Relaxed crystal structures

CaCrF4 (P4/mcc), relaxed in r2SCAN+U:
{"group": "P4/mcc", "cell": {"a": 5.223, "c": 6.151}, "sites": [["Cr", "2b", 0, 0, 0], ["Ca", "2c", 0.5, 0.5, 0.25], ["F", "8m", 0.296, 0.2214, 0]]}

Cr2F5 (C2/m), relaxed in r2SCAN+U:
{"group": "C2/m", "cell": {"a": 10.384, "b": 7.363, "c": 5.287, "beta": 89.68}, "sites": [["Cr", "4e", 0.25, 0.25, 0], ["Cr", "4h", 0, 0.1975, 0.5], ["F", "8j", 0.1572, 0.1997, 0.3035], ["F", "8j", 0.0992, 0.2049, 0.807], ["F", "4i", 0.3009, 0, 0.9715]]}

Li2CaCr2F8 (P422), relaxed in r2SCAN+U:
{"group": "P422", "cell": {"a": 5.335, "c": 5.375}, "sites": [["Cr", "2g", 0, 0, 0.2396], ["Ca", "1c", 0.5, 0.5, 0], ["Li", "2f", 0.5, 0, 0.5], ["F", "8p", 0.3107, 0.1826, 0.2552]]}

Ca2CrF6 (Pmma), relaxed in r2SCAN+U:
{"group": "Pmma", "cell": {"a": 5.584, "b": 5.412, "c": 8.281}, "sites": [["Cr", "2c", 0, 0, 0.5], ["Ca", "2e", 0.25, 0, 0.1473], ["Ca", "2f", 0.25, 0.5, 0.8219], ["F", "4g", 0, 0.2545, 0], ["F", "8l", 0.0011, 0.2356, 0.3258]]}

CaCrF4 (P-1), relaxed in r2SCAN+U:
{"group": "P-1", "cell": {"a": 5.644, "b": 6.261, "c": 6.885, "alpha": 50.35, "beta": 66.58, "gamma": 72.05}, "sites": [["Cr", "2i", 0.9503, 0.2625, 0.975], ["Ca", "2i", 0.3406, 0.8381, 0.4299], ["F", "2i", 0.0588, 0.2388, 0.2362], ["F", "2i", 0.6143, 0.1655, 0.2443], ["F", "2i", 0.3008, 0.3597, 0.7263], ["F", "2i", 0.8356, 0.223, 0.7685]]}

CaCrF4 (P4/mcc), relaxed in r2SCAN:
{"group": "P4/mcc", "cell": {"a": 5.209, "c": 6.127}, "sites": [["Cr", "2b", 0, 0, 0], ["Ca", "2c", 0.5, 0.5, 0.25], ["F", "8m", 0.2972, 0.2192, 0]]}
